Relaxed crystal structures

Zr5Sn3C (P63/mcm), relaxed in PBEsol:
{"group": "P6_3/mcm", "cell": {"a": 8.407, "c": 5.777}, "sites": [["Zr", "4d", "1/3", "2/3", 0], ["Zr", "6g", 0.2196, 0, 0.25], ["Sn", "6g", 0.596, 0, 0.25], ["C", "2b", 0, 0, 0]]}

Ti5Pt3C (P63/mcm), relaxed in r2SCAN:
{"group": "P6_3/mcm", "cell": {"a": 7.727, "c": 5.093}, "sites": [["Ti", "4d", "1/3", "2/3", 0], ["Ti", "6g", 0.2244, 0, 0.25], ["Pt", "6g", 0.5906, 0, 0.25], ["C", "2b", 0, 0, 0]]}

Sc5Pt3C (P63/mcm), relaxed in r2SCAN:
{"group": "P6_3/mcm", "cell": {"a": 7.907, "c": 5.833}, "sites": [["Sc", "4d", "1/3", "2/3", 0], ["Sc", "6g", 0.2198, 0, 0.25], ["Pt", "6g", 0.579, 0, 0.25], ["C", "2b", 0, 0, 0]]}

Hf3Ti2Pt3C (P63/mcm), relaxed in r2SCAN:
{"group": "P6_3/mcm", "cell": {"a": 7.988, "c": 5.235}, "sites": [["Ti", "4d", "1/3", "2/3", 0], ["Hf", "6g", 0.2356, 0, 0.25], ["Pt", "6g", 0.5893, 0, 0.25], ["C", "2b", 0, 0, 0]]}

Ti5Ge3C (P63/mcm), relaxed in r2SCAN:
{"group": "P6_3/mcm", "cell": {"a": 7.535, "c": 5.272}, "sites": [["Ti", "4d", "1/3", "2/3", 0], ["Ti", "6g", 0.226, 0, 0.25], ["Ge", "6g", 0.5953, 0, 0.25], ["C", "2b", 0, 0, 0]]}

Ti5Ir3C (P63/mcm), relaxed in r2SCAN:
{"group": "P6_3/mcm", "cell": {"a": 7.576, "c": 5.193}, "sites": [["Ti", "4d", "1/3", "2/3", 0], ["Ti", "6g", 0.2243, 0, 0.25], ["Ir", "6g", 0.5824, 0, 0.25], ["C", "2b", 0, 0, 0]]}

Sc2Hf3Pt3C (P63/mcm), relaxed in r2SCAN:
{"group": "P6_3/mcm", "cell": {"a": 8.015, "c": 5.545}, "sites": [["Sc", "4d", "1/3", "2/3", 0], ["Hf", "6g", 0.2287, 0, 0.25], ["Pt", "6g", 0.5949, 0, 0.25], ["C", "2b", 0, 0, 0]]}

Sc3Ti2Pt3C (P63/mcm), relaxed in r2SCAN:
{"group": "P6_3/mcm", "cell": {"a": 7.914, "c": 5.404}, "sites": [["Ti", "4d", "1/3", "2/3", 0], ["Sc", "6g", 0.2275, 0, 0.25], ["Pt", "6g", 0.5774, 0, 0.25], ["C", "2b", 0, 0, 0]]}

Hf3V2Pt3C (P63/mcm), relaxed in r2SCAN:
{"group": "P6_3/mcm", "cell": {"a": 7.945, "c": 5.136}, "sites": [["V", "4d", "1/3", "2/3", 0], ["Hf", "6g", 0.2389, 0, 0.25], ["Pt", "6g", 0.5897, 0, 0.25], ["C", "2b", 0, 0, 0]]}

Hf5Pt3C (P63/mcm), relaxed in r2SCAN:
{"group": "P6_3/mcm", "cell": {"a": 8.084, "c": 5.484}, "sites": [["Hf", "4d", "1/3", "2/3", 0], ["Hf", "6g", 0.2288, 0, 0.25], ["Pt", "6g", 0.5927, 0, 0.25], ["C", "2b", 0, 0, 0]]}

Hf3Ti2Pt3C (Cmcm), relaxed in r2SCAN:
{"group": "Cmcm", "cell": {"a": 3.233, "b": 10.513, "c": 17.587}, "sites": [["Hf", "4c", 0, 0.1709, 0.25], ["Hf", "8f", 0, 0.4514, 0.1247], ["Ti", "8f", 0, 0.13, 0.0211], ["Pt", "4c", 0, 0.9099, 0.25], ["Pt", "8f", 0, 0.7347, 0.1261], ["C", "4b", 0, 0.5, 0]]}

Hf3Ti2Pt3C (P4/mmm), relaxed in r2SCAN:
{"group": "P4/mmm", "cell": {"a": 3.275, "c": 13.721}, "sites": [["Hf", "1a", 0, 0, 0], ["C", "1c", 0.5, 0.5, 0], ["Ti", "2h", 0.5, 0.5, 0.1495], ["Pt", "2g", 0, 0, 0.2452], ["Hf", "2h", 0.5, 0.5, 0.3778], ["Pt", "1b", 0, 0, 0.5]]}
